Tetragonal Hf8NiPd from first principles

Hf8NiPd was built from Ta4Pd (Fmmm; itself a constructed crystal) by replacing Ta by Hf, then making a 2 + 2 superlattice of Pd and Ni (001) planes.

Method
r2SCAN: meta-GGA DFT (VASP), gave the structure
PBEsol: plane-wave DFT (VASP), relaxed for itself
PET-OMat-S: machine-learned potential, relaxed for itself

Computing times, on virtual CPUs of a shared Intel Xeon server
Method | k-points | One run
r2SCAN (VASP) | 11×11×1 | 11 min on 16 CPUs
PBEsol (VASP) | 11×11×1 | 3.2 min on 16 CPUs
PET-OMat-S | n/a | under 1 s on 1 CPU
One run is the wall time to compute the 20-atom cell from scratch, at fixed geometry with those k-points, plus any analysis of its bands, orbitals and charges, which differs between methods.

The properties listed below are for a state with no moment on Ni. The density of states is a broadened average over interpolated bands, and can be 20% or more from the value at the Fermi level itself. The k-mesh alone can make changes of about 3% in the density of states, so its trend here is hardly resolved.

Structure
The crystal is tetragonal (P4/nmm). Its primitive cell in fractional coordinates:
a, b, c = 3.178, 3.178, 39.717 Å; α, β, γ = 90°, 90°, 90°
Ni 0 0 0.0025
Ni 0.5 0.5 0.2475
Pd 0 0 0.4974
Pd 0.5 0.5 0.7526
Hf 0 0 0.096
Hf 0 0 0.5956
Hf 0.5 0.5 0.3408
Hf 0.5 0.5 0.8508
Hf 0.5 0.5 0.154
Hf 0.5 0.5 0.6544
Hf 0 0 0.3992
Hf 0 0 0.9092
Hf 0 0 0.2073
Hf 0 0 0.7075
Hf 0.5 0.5 0.4524
Hf 0.5 0.5 0.9625
Hf 0.5 0.5 0.0427
Hf 0.5 0.5 0.5425
Hf 0 0 0.2875
Hf 0 0 0.7976

Properties
Property | Method and value
Formation energy (eV/atom) | r2SCAN gives −0.212, PBEsol gives −0.227, PET-OMat-S gives −0.217
Volume per atom (Å³) | r2SCAN gives 20.05, PBEsol gives 19.40, PET-OMat-S gives 20.20
Bulk modulus (GPa) | PET-OMat-S gives 106
Density of states within 0.4 eV of E_F (states/eV per atom) | r2SCAN gives 0.94, PBEsol gives 1.01

It has no band gap in r2SCAN, and the states at the Fermi level are mainly Hf d and Hf p.

Stability
At 0 K, PET-OMat-S finds no imaginary vibration in a supercell of 80 atoms.